Relaxed structures from a DFT study of the Σ11 (77-1)/(-5-57)[1-10] asymmetric tilt grain boundary in fcc Cu

They can include metastable forms and reference structures, such as a clean host or a free molecule. Learned potentials proposed many of the starting structures, and made any amorphous part.

One form of the boundary (Cu73), relaxed in r2SCAN:
73
Lattice="2.5284 0 0 -1.2642 12.5785 -0.0012 0 1.7298 26.7009" pbc="T T T"
Cu 1.264 1.666 0.144
Cu 1.264 5.267 0.504
Cu 1.264 9.004 0.92
Cu 1.264 12.46 1.385
Cu 0 3.308 1.593
Cu 0 6.992 1.865
Cu 0 10.592 2.483
Cu 1.264 1.524 2.791
Cu 1.264 4.989 2.905
Cu 1.264 8.604 3.379
Cu 1.264 12.129 4.093
Cu 0 6.581 4.213
Cu 0 3.437 4.337
Cu 0 10.054 5.018
Cu 1.264 1.454 5.177
Cu 1.264 7.941 5.816
Cu 0 5.693 6.372
Cu 1.264 3.565 6.609
Cu 0 11.968 6.562
Cu 0 1.459 7.267
Cu 1.264 9.903 7.297
Cu 0 7.756 7.946
Cu 1.264 5.615 8.474
Cu 0 3.504 8.839
Cu 1.264 11.858 8.869
Cu 1.264 1.386 9.325
Cu 0 9.726 9.508
Cu 1.264 7.573 10.096
Cu 0 5.425 10.613
Cu 1.264 3.308 11.06
Cu 0 11.625 11.157
Cu 0 1.179 11.351
Cu 1.264 9.473 11.714
Cu 0 7.305 12.264
Cu 1.264 5.144 12.79
Cu 0 3.002 13.285
Cu 1.264 0.864 13.351
Cu 1.264 11.303 13.416
Cu 0 9.162 13.911
Cu 1.264 7.001 14.437
Cu 0 4.833 14.987
Cu 1.264 13.126 15.35
Cu 1.264 2.681 15.544
Cu 0 10.997 15.641
Cu 1.264 8.881 16.088
Cu 0 6.733 16.605
Cu 1.264 4.579 17.193
Cu 0 12.92 17.376
Cu 0 2.448 17.832
Cu 1.264 10.802 17.862
Cu 0 8.691 18.227
Cu 1.264 6.55 18.755
Cu 0 4.402 19.404
Cu 1.264 12.847 19.434
Cu 1.264 2.337 20.139
Cu 0 10.74 20.092
Cu 1.264 8.613 20.329
Cu 0 6.365 20.885
Cu 0 12.852 21.524
Cu 1.264 4.252 21.683
Cu 1.264 10.869 22.364
Cu 1.264 7.724 22.488
Cu 0 2.177 22.608
Cu 0 5.702 23.322
Cu 0 9.317 23.796
Cu 0 12.782 23.91
Cu 1.264 3.713 24.218
Cu 1.264 7.314 24.836
Cu 1.264 10.998 25.108
Cu 0 1.846 25.316
Cu 0 5.302 25.781
Cu 0 9.039 26.197
Cu 0 12.64 26.557
